Relaxed structures from a DFT study of one Rh atom on free-standing pristine monolayer GaSe

They can include metastable forms and reference structures, such as a clean host or a free molecule. Learned potentials proposed many of the starting structures, and made any amorphous part.

A slab (Ga32RhSe32, net moment 3 μB), relaxed in r2SCAN+rVV10:
65
Lattice="15.0029 0 0 -7.5014 12.9929 0 0 0 19" pbc="T T F"
Se 5.624 1.096 6.688
Se 9.383 1.094 6.688
Se 0.004 4.312 6.727
Se 3.759 4.325 6.688
Se 7.501 4.333 6.673
Se 11.264 4.323 6.706
Se -1.881 7.578 6.696
Se 1.866 7.576 6.66
Se 5.637 7.582 6.688
Se 9.374 7.597 6.706
Se -3.767 10.844 6.727
Se -0.009 10.823 6.66
Se 3.748 10.828 6.695
Se 1.867 1.08 6.773
Se 13.14 1.079 6.754
Se 7.502 10.843 6.754
Ga 7.502 2.175 7.846
Ga 1.893 5.421 7.841
Ga 5.632 5.413 7.846
Ga 9.373 5.413 7.834
Ga 3.741 8.644 7.827
Ga 0.001 8.665 7.838
Ga -1.862 11.925 7.841
Ga 1.853 11.914 7.827
Ga 0.001 2.169 7.936
Ga 3.766 2.176 7.885
Ga 11.247 2.164 7.877
Ga -1.869 5.417 7.867
Ga -3.746 8.669 7.867
Ga 7.496 8.662 7.877
Ga -5.624 11.912 7.936
Ga 5.607 11.901 7.872
Ga 3.76 2.173 10.318
Ga 7.505 2.176 10.281
Ga 11.225 2.166 10.311
Ga -1.861 5.422 10.296
Ga 1.91 5.446 10.266
Ga 5.635 5.415 10.281
Ga 9.378 5.416 10.256
Ga 3.715 8.632 10.251
Ga 7.487 8.642 10.311
Ga -3.738 8.673 10.296
Ga 0.001 8.665 10.275
Ga 5.504 11.842 10.308
Ga -1.832 11.927 10.266
Ga 1.83 11.898 10.251
Ga 0.023 2.229 10.373
Ga -5.561 11.902 10.373
Se 5.649 1.089 11.447
Se 9.363 1.06 11.443
Se 7.514 4.34 11.435
Se 3.766 4.351 11.447
Se 11.234 4.359 11.429
Se -1.869 7.585 11.445
Se 1.87 7.582 11.441
Se 5.597 7.582 11.443
Se 9.39 7.553 11.429
Se -0.002 10.825 11.441
Se 3.627 10.758 11.43
Se 1.889 1.092 11.494
Se 0.062 4.421 11.455
Se -3.643 10.839 11.455
Se 13.126 1.509 11.705
Se 7.868 10.616 11.705
Rh 6.422 12.372 12.34

A slab (Ga32RhSe32, net moment 3 μB), relaxed in r2SCAN+rVV10:
65
Lattice="15.0029 0 0 -7.5014 12.9929 0 0 0 19" pbc="T T F"
Se 1.878 1.102 6.372
Se 5.614 1.09 6.43
Se 9.364 1.086 6.411
Se 13.085 1.106 6.355
Se 3.753 4.328 6.434
Se 7.498 4.332 6.437
Se 11.244 4.339 6.411
Se -0.007 4.363 6.369
Se -1.881 7.582 6.407
Se 1.874 7.579 6.407
Se 5.629 7.578 6.434
Se 9.365 7.585 6.429
Se -3.728 10.814 6.352
Se -0.006 10.831 6.407
Se 3.719 10.816 6.369
Se 7.485 10.814 6.369
Ga -0.03 2.181 7.49
Ga -5.616 11.902 7.47
Ga 5.598 11.926 7.49
Ga 3.734 2.16 7.59
Ga 7.501 2.162 7.587
Ga 11.232 2.177 7.6
Ga -1.881 5.415 7.561
Ga 1.865 5.415 7.563
Ga 5.625 5.414 7.594
Ga 9.38 5.416 7.586
Ga -3.752 8.672 7.559
Ga -0.004 8.664 7.56
Ga 3.744 8.669 7.563
Ga 7.497 8.678 7.59
Ga -1.885 11.906 7.559
Ga 1.87 11.914 7.561
Ga -0.028 2.188 9.919
Ga -5.595 11.889 9.893
Ga 5.593 11.92 9.92
Ga 3.765 2.164 10.038
Ga 7.514 2.161 10.019
Ga -1.884 5.414 9.995
Ga 1.869 5.412 9.995
Ga 5.628 5.412 10.024
Ga 9.387 5.405 10.018
Ga -3.751 8.669 9.994
Ga 0 8.662 9.99
Ga 3.748 8.666 9.995
Ga 7.51 8.653 10.038
Ga -1.882 11.906 9.994
Ga 1.87 11.917 9.995
Ga 11.298 2.14 10.054
Se 1.785 1.031 11.102
Se -0.006 4.321 11.141
Se -1.875 7.584 11.148
Se -3.77 10.838 11.147
Se -0.005 10.825 11.149
Se 3.755 10.836 11.14
Se 7.5 10.932 11.108
Se 13.258 1.005 11.21
Se 5.631 1.067 11.179
Se 9.376 1.073 11.18
Se 3.74 4.334 11.177
Se 7.505 4.329 11.176
Se 11.26 4.337 11.181
Se 1.874 7.579 11.151
Se 5.619 7.586 11.176
Se 9.393 7.582 11.179
Rh -7.398 12.935 12.648

A slab (Ga32RhSe32, net moment 3 μB), relaxed in r2SCAN+rVV10:
65
Lattice="15.0029 0 0 -7.5014 12.9929 0 0 0 19" pbc="T T F"
Se -0.002 4.481 6.779
Se 1.947 1.056 6.899
Se 13.052 1.056 6.898
Se 3.765 4.332 7.05
Se 11.234 4.333 7.048
Se 7.499 4.363 6.991
Se -1.892 7.61 7.023
Se 1.888 7.609 7.024
Se 5.642 7.614 7.036
Se 9.357 7.615 7.035
Se -0.002 10.839 7.012
Se 5.612 1.091 7.063
Se 9.387 1.091 7.061
Se -3.786 10.861 7.118
Se 3.782 10.86 7.116
Se 7.5 10.895 7.176
Ga -0.002 2.247 7.674
Ga -1.86 5.423 8.134
Ga 1.856 5.422 8.135
Ga 3.723 2.168 8.218
Ga 7.5 2.208 8.163
Ga 11.276 2.168 8.215
Ga 5.645 5.445 8.187
Ga 9.353 5.445 8.187
Ga -3.768 8.664 8.21
Ga -0.002 8.681 8.18
Ga 3.764 8.664 8.21
Ga 7.5 8.685 8.245
Ga -1.859 11.91 8.215
Ga 1.855 11.91 8.214
Ga -5.625 11.995 8.315
Ga 5.621 11.994 8.313
Ga -0.001 2.272 10.059
Ga 7.502 2.199 10.573
Ga -1.857 5.362 10.583
Ga 1.852 5.361 10.584
Ga 5.645 5.44 10.619
Ga 9.352 5.442 10.618
Ga -3.746 8.625 10.629
Ga -0.002 8.648 10.611
Ga 3.743 8.625 10.629
Ga -1.849 11.886 10.641
Ga 1.846 11.886 10.64
Ga 3.763 2.13 10.677
Ga 11.239 2.132 10.673
Ga 7.499 8.705 10.676
Ga -5.582 12.031 10.778
Ga 5.578 12.03 10.776
Se 5.7 1.087 11.742
Se 9.305 1.086 11.742
Se 3.754 4.345 11.739
Se 11.244 4.346 11.737
Se -1.859 7.52 11.749
Se 1.856 7.521 11.749
Se -0.003 4.251 11.768
Se 7.499 4.339 11.78
Se 5.626 7.586 11.808
Se 9.373 7.587 11.808
Se -3.709 10.765 11.783
Se -0.001 10.787 11.813
Se 3.706 10.765 11.783
Se 7.499 10.888 11.821
Se 2.31 0.972 12.221
Se 12.698 0.977 12.214
Rh 0.003 1.626 12.184

A slab (Ga32RhSe32, net moment 3 μB), relaxed in r2SCAN+rVV10:
65
Lattice="15.0029 0 0 -7.5014 12.9929 0 0 0 19" pbc="T T F"
Se 1.873 1.082 6.101
Se 5.636 1.076 6.057
Se 9.375 1.081 6.076
Se 13.113 1.076 6.054
Se -0.002 4.344 6.054
Se 3.75 4.344 6.057
Se 7.499 4.33 6.082
Se 11.252 4.33 6.082
Se -1.876 7.58 6.077
Se 1.874 7.577 6.088
Se 5.623 7.58 6.076
Se 9.376 7.58 6.082
Se -3.741 10.82 6.056
Se -0.003 10.828 6.088
Se 3.75 10.827 6.088
Se 7.489 10.82 6.056
Ga -0.028 2.18 7.208
Ga 3.774 2.18 7.209
Ga 7.5 2.161 7.236
Ga 11.251 2.161 7.235
Ga -1.873 5.415 7.236
Ga 1.873 5.405 7.236
Ga 5.621 5.416 7.236
Ga 9.375 5.413 7.237
Ga -3.749 8.664 7.236
Ga -0.003 8.66 7.24
Ga 3.751 8.66 7.24
Ga 7.496 8.664 7.236
Ga -5.628 11.88 7.21
Ga -1.884 11.914 7.236
Ga 1.874 11.912 7.239
Ga 5.631 11.914 7.235
Ga -0.06 2.199 9.635
Ga 3.81 2.2 9.636
Ga -5.627 11.842 9.638
Ga 7.499 2.159 9.67
Ga 11.254 2.158 9.669
Ga -1.87 5.414 9.67
Ga 1.875 5.401 9.674
Ga 5.619 5.415 9.67
Ga 9.376 5.414 9.665
Ga -3.748 8.667 9.671
Ga -0.003 8.661 9.67
Ga 3.751 8.66 9.669
Ga 7.495 8.668 9.67
Ga -1.887 11.917 9.674
Ga 1.874 11.912 9.669
Ga 5.635 11.916 9.673
Se 1.875 1.085 10.67
Se 5.624 1.085 10.845
Se 9.376 1.083 10.829
Se 13.129 1.084 10.845
Se -0.001 4.327 10.845
Se 3.751 4.328 10.845
Se 7.5 4.331 10.82
Se 11.252 4.33 10.819
Se -1.877 7.578 10.829
Se 1.874 7.575 10.823
Se 5.625 7.579 10.829
Se 9.375 7.58 10.82
Se -3.754 10.829 10.846
Se -0.004 10.829 10.823
Se 3.753 10.829 10.822
Se 7.502 10.829 10.845
Rh 1.86 1.119 12.946

A slab (Ga32RhSe32, net moment 3 μB), relaxed in r2SCAN+rVV10:
65
Lattice="15.0029 0 0 -7.5014 12.9929 0 0 0 19" pbc="T T F"
Se 9.356 1.078 6.715
Se 13.114 1.059 6.719
Se -0.005 4.342 6.698
Se 7.498 4.337 6.701
Se 11.249 4.334 6.717
Se -1.885 7.582 6.721
Se 1.862 7.57 6.726
Se 5.605 7.577 6.713
Se 9.371 7.588 6.716
Se -3.751 10.831 6.7
Se -0.022 10.832 6.726
Se 7.468 10.84 6.721
Se 1.865 1.086 6.802
Se 5.574 1.107 6.819
Se 3.74 4.285 6.82
Se 3.731 10.824 6.758
Ga 11.244 2.158 7.848
Ga 7.484 8.67 7.847
Ga -0.043 2.191 7.878
Ga 7.502 2.188 7.887
Ga -1.873 5.415 7.875
Ga 1.853 5.412 7.902
Ga 5.639 5.417 7.887
Ga 9.368 5.417 7.869
Ga 3.731 8.646 7.893
Ga -3.755 8.676 7.876
Ga -0.011 8.664 7.883
Ga -5.633 11.874 7.88
Ga -1.895 11.904 7.903
Ga 1.844 11.913 7.893
Ga 5.605 11.906 7.922
Ga 3.701 2.144 8.052
Ga -0.055 2.168 10.311
Ga 7.544 2.194 10.309
Ga 11.243 2.18 10.277
Ga -1.86 5.415 10.307
Ga 1.86 5.406 10.331
Ga 5.664 5.449 10.309
Ga 9.38 5.424 10.302
Ga 3.72 8.632 10.323
Ga -3.75 8.688 10.308
Ga -0.012 8.663 10.317
Ga 7.502 8.657 10.276
Ga -5.66 11.875 10.312
Ga -1.896 11.913 10.332
Ga 1.827 11.911 10.323
Ga 5.541 11.87 10.358
Ga 3.755 2.174 10.512
Se 5.734 1.083 11.488
Se 9.399 1.094 11.47
Se -0.013 4.313 11.492
Se 11.26 4.333 11.452
Se 3.797 4.435 11.486
Se 7.523 4.352 11.481
Se -1.89 7.579 11.464
Se 1.843 7.563 11.486
Se 5.639 7.606 11.471
Se 9.375 7.597 11.452
Se -3.78 10.838 11.492
Se -0.036 10.819 11.487
Se 3.657 10.782 11.482
Rh 0.462 0.278 11.638
Se 12.97 1.001 11.613
Se 7.346 10.744 11.609
Se 2.349 1.363 12.302

A slab (Ga32RhSe32, net moment 3 μB), relaxed in r2SCAN+rVV10:
65
Lattice="15.0029 0 0 -7.5014 12.9929 0 0 0 19" pbc="T T F"
Se 13.102 1.095 6.95
Se -0.025 4.436 6.922
Se 3.656 10.802 6.938
Se 1.858 1.116 7.022
Se 9.338 1.082 7.038
Se 11.233 4.363 7.038
Se 7.467 10.826 7.029
Se 5.588 1.081 7.131
Se 3.746 4.321 7.094
Se 7.495 4.334 7.06
Se 1.847 7.599 7.059
Se 5.633 7.589 7.096
Se 9.36 7.613 7.131
Se -1.939 7.653 7.094
Se -0.094 10.846 7.095
Se -3.957 10.948 7.427
Ga 11.248 2.167 8.137
Ga -0.032 2.252 8.066
Ga 5.547 11.898 8.083
Ga 7.488 2.175 8.232
Ga -1.878 5.443 8.174
Ga 1.843 5.42 8.182
Ga 5.627 5.413 8.232
Ga 9.362 5.42 8.231
Ga -0.029 8.679 8.232
Ga 3.731 8.686 8.188
Ga 1.848 11.899 8.179
Ga 3.69 2.155 8.27
Ga -3.799 8.69 8.326
Ga 7.481 8.718 8.273
Ga -1.923 11.938 8.326
Ga -5.972 12.115 8.5
Ga 0.029 2.294 10.508
Ga 5.535 11.815 10.53
Rh -7.27 12.863 10.501
Ga 11.296 2.138 10.559
Ga -1.839 5.379 10.613
Ga 1.897 5.406 10.618
Ga 3.767 8.643 10.623
Ga 1.92 11.896 10.618
Ga 3.747 2.133 10.716
Ga 7.537 2.165 10.662
Ga 5.654 5.395 10.655
Ga 9.394 5.381 10.661
Ga -3.716 8.544 10.738
Ga 0.019 8.65 10.662
Ga 7.525 8.674 10.719
Ga -1.759 11.937 10.738
Ga -5.396 11.773 11.272
Se 13.16 1.065 11.742
Se 9.438 1.07 11.768
Se 0.035 4.317 11.808
Se 3.767 4.343 11.797
Se 7.525 4.316 11.833
Se 11.295 4.283 11.765
Se -1.811 7.501 11.848
Se 1.9 7.562 11.79
Se 5.621 7.554 11.801
Se 3.774 10.801 11.814
Se 5.681 1.106 11.868
Se 9.384 7.517 11.869
Se 0.096 10.808 11.85
Se -3.498 10.679 12.016
Se 1.981 1.174 12.076
Se 7.471 10.683 12.079

A slab (Ga32RhSe32, net moment 3 μB), relaxed in r2SCAN+rVV10:
65
Lattice="15.0029 0 0 -7.5014 12.9929 0 0 0 19" pbc="T T F"
Se 1.873 1.083 6.864
Se 5.636 1.082 7.114
Se 9.375 1.086 7.13
Se 13.115 1.082 7.114
Se -0.006 4.341 7.114
Se 3.754 4.341 7.114
Se 7.501 4.332 7.124
Se 11.249 4.332 7.124
Se -1.879 7.578 7.13
Se 1.874 7.574 7.133
Se 5.627 7.578 7.13
Se 9.375 7.578 7.124
Se -3.745 10.819 7.113
Se -0.005 10.83 7.134
Se 3.754 10.83 7.133
Se 7.494 10.819 7.113
Ga 0.013 2.158 8.212
Ga 3.736 2.158 8.213
Ga -5.627 11.926 8.213
Ga 7.499 2.169 8.285
Ga 11.251 2.169 8.286
Ga -1.879 5.412 8.285
Ga 1.874 5.4 8.285
Ga 5.627 5.411 8.285
Ga 9.375 5.414 8.284
Ga -3.756 8.662 8.285
Ga -0.002 8.662 8.285
Ga 3.75 8.662 8.285
Ga 7.504 8.662 8.285
Ga -1.889 11.918 8.286
Ga 1.874 11.912 8.286
Ga 5.637 11.917 8.285
Rh 1.874 1.083 9.5
Ga 7.499 2.17 10.715
Ga 11.252 2.169 10.715
Ga -1.879 5.412 10.715
Ga 1.874 5.4 10.714
Ga 5.627 5.411 10.714
Ga 9.375 5.414 10.715
Ga -3.756 8.662 10.715
Ga -0.002 8.661 10.714
Ga 3.75 8.662 10.714
Ga 7.504 8.662 10.714
Ga -1.889 11.917 10.715
Ga 1.874 11.912 10.715
Ga 5.637 11.917 10.714
Ga 0.012 2.158 10.787
Ga 3.736 2.157 10.788
Ga -5.628 11.926 10.788
Se 5.636 1.082 11.886
Se 9.375 1.086 11.87
Se 13.115 1.082 11.885
Se -0.006 4.341 11.885
Se 3.754 4.341 11.886
Se 7.502 4.332 11.875
Se 11.249 4.332 11.876
Se -1.879 7.578 11.87
Se 1.874 7.574 11.867
Se 5.627 7.578 11.869
Se 9.375 7.578 11.875
Se -3.746 10.819 11.887
Se -0.006 10.83 11.866
Se 3.754 10.83 11.866
Se 7.494 10.819 11.886
Se 1.873 1.083 12.136

A slab (Ga32RhSe32, net moment 3 μB), relaxed in r2SCAN+rVV10:
65
Lattice="15.0029 0 0 -7.5014 12.9929 0 0 0 19" pbc="T T F"
Se 3.719 10.809 6.348
Se 1.909 1.103 6.351
Se 5.63 1.083 6.411
Se 9.38 1.087 6.431
Se 13.117 1.099 6.374
Se 3.752 4.336 6.411
Se 7.497 4.329 6.435
Se 11.241 4.325 6.434
Se -0.002 4.358 6.371
Se -1.883 7.576 6.407
Se 1.873 7.578 6.406
Se 5.63 7.582 6.431
Se 9.366 7.574 6.434
Se -3.729 10.813 6.371
Se -0.003 10.827 6.406
Se 7.51 10.811 6.374
Ga 0.025 2.176 7.491
Ga -5.605 11.928 7.491
Ga 5.604 11.899 7.468
Ga 3.763 2.173 7.601
Ga 7.494 2.159 7.587
Ga 11.261 2.157 7.591
Ga -1.874 5.411 7.564
Ga 1.875 5.412 7.561
Ga 5.616 5.411 7.587
Ga 9.369 5.41 7.595
Ga -3.753 8.666 7.564
Ga -0.004 8.66 7.559
Ga 3.743 8.669 7.559
Ga 7.498 8.675 7.592
Ga -1.878 11.911 7.56
Ga 1.877 11.901 7.559
Ga 0.021 2.183 9.92
Ga -5.601 11.92 9.921
Ga 5.582 11.885 9.89
Ga 7.479 2.158 10.019
Ga 11.227 2.161 10.039
Ga -1.877 5.409 9.996
Ga 1.877 5.41 9.995
Ga 5.608 5.4 10.019
Ga 9.366 5.408 10.026
Ga 7.485 8.644 10.04
Ga -3.756 8.664 9.996
Ga -0.007 8.658 9.99
Ga 3.741 8.666 9.994
Ga -1.878 11.915 9.995
Ga 1.873 11.901 9.994
Ga 3.688 2.13 10.056
Se 13.207 1.027 11.1
Se -0.002 4.318 11.139
Se 1.867 7.58 11.149
Se -3.764 10.834 11.139
Se -0.004 10.821 11.148
Se 3.76 10.834 11.149
Se 7.492 10.925 11.1
Se 1.728 0.998 11.22
Se 5.617 1.07 11.178
Se 9.361 1.063 11.179
Se 3.735 4.331 11.178
Se 7.49 4.325 11.178
Se 11.255 4.331 11.179
Se -1.882 7.576 11.152
Se 5.6 7.577 11.179
Se 9.378 7.583 11.179
Rh 7.362 12.914 12.652

A slab (Ga32RhSe32, net moment 3 μB), relaxed in r2SCAN+rVV10:
65
Lattice="15.0029 0 0 -7.5014 12.9929 0 0 0 19" pbc="T T F"
Se 1.889 1.068 6.714
Se 5.647 1.085 6.709
Se 0.006 4.349 6.696
Se 3.755 4.342 6.711
Se 7.506 4.345 6.695
Se -1.861 7.577 6.721
Se 1.886 7.59 6.717
Se 5.633 7.595 6.711
Se 9.399 7.584 6.708
Se 0.023 10.839 6.72
Se 3.752 10.839 6.697
Se 7.535 10.847 6.72
Se 9.429 1.115 6.818
Se 13.138 1.095 6.79
Se 11.264 4.293 6.819
Se -3.73 10.831 6.752
Ga 3.76 2.166 7.841
Ga 7.52 8.676 7.844
Ga 0.041 2.197 7.872
Ga 7.5 2.196 7.883
Ga -1.852 5.421 7.899
Ga 1.875 5.423 7.871
Ga 5.636 5.424 7.864
Ga 9.364 5.426 7.883
Ga -3.731 8.653 7.888
Ga 0.011 8.672 7.879
Ga 3.757 8.682 7.872
Ga -5.603 11.915 7.915
Ga -1.843 11.921 7.887
Ga 1.894 11.91 7.899
Ga 5.632 11.887 7.874
Ga 11.305 2.15 8.048
Ga 0.053 2.17 10.304
Ga 3.763 2.189 10.271
Ga 7.459 2.201 10.305
Ga -1.858 5.413 10.327
Ga 1.861 5.422 10.303
Ga 5.624 5.431 10.297
Ga 9.34 5.456 10.306
Ga -3.719 8.638 10.318
Ga 0.012 8.671 10.312
Ga 3.752 8.696 10.304
Ga 7.503 8.659 10.273
Ga -1.825 11.918 10.317
Ga 1.897 11.919 10.328
Ga 5.66 11.892 10.306
Ga -5.538 11.876 10.351
Ga 11.253 2.178 10.509
Se 3.745 4.341 11.447
Se 5.628 7.603 11.449
Se 5.604 1.1 11.465
Se 9.269 1.09 11.481
Se 0.015 4.317 11.485
Se 7.481 4.359 11.477
Se 11.207 4.441 11.48
Se -1.842 7.57 11.483
Se 1.891 7.587 11.459
Se 9.367 7.612 11.469
Se -3.655 10.788 11.476
Se 0.037 10.827 11.484
Se 3.783 10.847 11.487
Rh 14.54 0.285 11.641
Se 2.033 1.009 11.602
Se 7.656 10.752 11.596
Se 12.65 1.367 12.305

A slab (Ga32RhSe32, net moment 3 μB), relaxed in r2SCAN+rVV10:
65
Lattice="15.0029 0 0 -7.5014 12.9929 0 0 0 19" pbc="T T F"
Se 2.018 1.198 6.755
Se 7.473 10.652 6.762
Se 5.66 1.102 7.138
Se 9.411 1.074 7.114
Se 7.529 4.316 7.096
Se 11.279 4.307 7.114
Se 9.378 7.542 7.137
Se -1.896 7.611 7.115
Se 1.862 7.588 7.093
Se -0.038 10.831 7.115
Se 13.196 1.04 7.198
Se 3.775 4.333 7.163
Se 0.011 4.366 7.166
Se 5.638 7.56 7.164
Se 3.725 10.802 7.164
Se -3.902 10.915 7.303
Ga -5.964 12.111 8.071
Ga 0.246 2.153 8.157
Ga 5.756 11.702 8.163
Ga 3.724 2.124 8.259
Ga 11.294 2.142 8.283
Ga 7.544 2.171 8.281
Ga -1.898 5.443 8.284
Ga 5.671 5.389 8.288
Ga 9.395 5.376 8.281
Ga 1.907 5.452 8.287
Ga 3.734 8.618 8.287
Ga -3.788 8.668 8.292
Ga -0.01 8.668 8.278
Ga 7.526 8.707 8.261
Ga -1.899 11.941 8.292
Ga 1.84 11.917 8.284
Rh 14.816 0.112 9.503
Ga 3.725 2.123 10.738
Ga 11.296 2.141 10.707
Ga 7.544 2.171 10.711
Ga -1.897 5.443 10.709
Ga 5.671 5.389 10.705
Ga 9.396 5.375 10.711
Ga 1.906 5.452 10.709
Ga 3.733 8.618 10.709
Ga -3.788 8.668 10.702
Ga -0.01 8.669 10.716
Ga 7.527 8.707 10.738
Ga -1.899 11.941 10.702
Ga 1.84 11.917 10.709
Ga 0.25 2.158 10.84
Ga 5.755 11.696 10.834
Ga -5.962 12.11 10.934
Se -3.9 10.914 11.695
Se 13.199 1.039 11.792
Se 3.776 4.334 11.832
Se 0.01 4.368 11.832
Se 5.638 7.559 11.832
Se 3.724 10.801 11.833
Se 5.662 1.103 11.857
Se 9.413 1.075 11.877
Se 7.53 4.316 11.897
Se 11.279 4.305 11.877
Se 9.379 7.54 11.858
Se -1.896 7.611 11.879
Se 1.861 7.588 11.902
Se -0.038 10.831 11.879
Se 2.021 1.2 12.245
Se 7.472 10.649 12.238
